Relaxed point defects in Y2ZnSe4 (P63mc)

Each is one defect in a periodic cell, named by the atoms that it adds and removes. Nearby atoms may have rearranged, and its site needn't be the most stable one. Unless it was free, the lattice is the bulk crystal's, which may come from another functional.

One Se vacancy (Se47Y24Zn12), relaxed in r2SCAN:
83
Lattice="0 0 13.18 12.2316 7.0619 0 -12.2316 7.0619 0" pbc="T T T"
Y -4.086 2.377 0.148
Y -0.024 9.412 0.148
Y -8.134 9.404 0.163
Zn -0.001 0 0.638
Zn -4.077 7.062 0.644
Zn 4.076 7.063 0.638
Se 2.107 8.209 1.649
Se 10.253 8.194 1.649
Se 1.953 1.143 1.664
Se -8.125 4.732 1.689
Se -0.029 4.725 1.671
Se -4.078 4.797 1.678
Se 4.064 4.799 1.664
Se -6.028 8.188 1.697
Se -2.116 8.195 1.678
Se 6.038 8.196 1.656
Se -4.083 11.732 1.689
Se -0.002 11.858 1.656
Y -0.027 2.375 3.274
Y -10.175 5.879 3.298
Y -2.055 5.894 3.34
Y 2.007 5.897 3.274
Y 6.13 5.872 3.298
Y 10.167 5.869 3.296
Y 4.078 9.447 3.296
Y -6.085 5.891 3.374
Y -4.067 9.386 3.374
Se -0.009 0.014 4.822
Se 4.061 7.063 4.822
Se -1.985 3.569 5.048
Se 2 3.553 4.979
Se 6.154 3.568 5.01
Se -8.168 7.01 5.01
Se -4.043 7.042 4.966
Se -0.006 6.997 5.048
Se 8.15 6.999 5.007
Se -2.074 10.636 5.016
Se 2.091 10.628 5.007
Se 6.061 10.602 5.016
Zn 0.011 9.44 5.746
Zn 8.14 9.394 5.746
Zn -8.118 9.395 5.764
Y 0.094 4.653 6.683
Y -8.135 4.725 6.787
Y -4.082 11.744 6.787
Zn -0.019 0.024 7.219
Zn 4.047 7.067 7.219
Zn -3.432 6.689 7.483
Se -10.295 5.946 8.245
Se -6.043 5.925 8.229
Se 6.012 5.942 8.245
Se -4.076 9.333 8.229
Se -0.008 2.296 8.268
Se -4.068 2.394 8.255
Se 4.048 2.371 8.258
Se 2.085 5.921 8.268
Se 10.26 5.959 8.254
Se 4.046 9.32 8.254
Se -0.03 9.388 8.255
Y -6.119 8.241 9.81
Y -2.068 1.208 9.899
Y 2.053 1.187 9.908
Y -4.166 4.726 9.865
Y 4.076 4.691 9.908
Y 1.997 8.249 9.899
Y -2.099 8.307 9.865
Y 6.118 8.255 9.877
Y -0.013 11.759 9.877
Se -4.084 7.066 11.414
Se 4.068 7.076 11.422
Se 12.215 7.063 11.422
Se -2.11 3.563 11.541
Se -0.064 7.107 11.541
Se -6.083 3.521 11.584
Se 2.082 3.506 11.61
Se -8.146 7.125 11.586
Se 8.14 7.128 11.592
Se -6.166 10.554 11.586
Se -2.014 10.57 11.584
Se 1.974 10.572 11.592
Zn -0.011 4.714 12.346
Zn -8.171 4.731 12.36
Zn 8.126 4.711 12.36
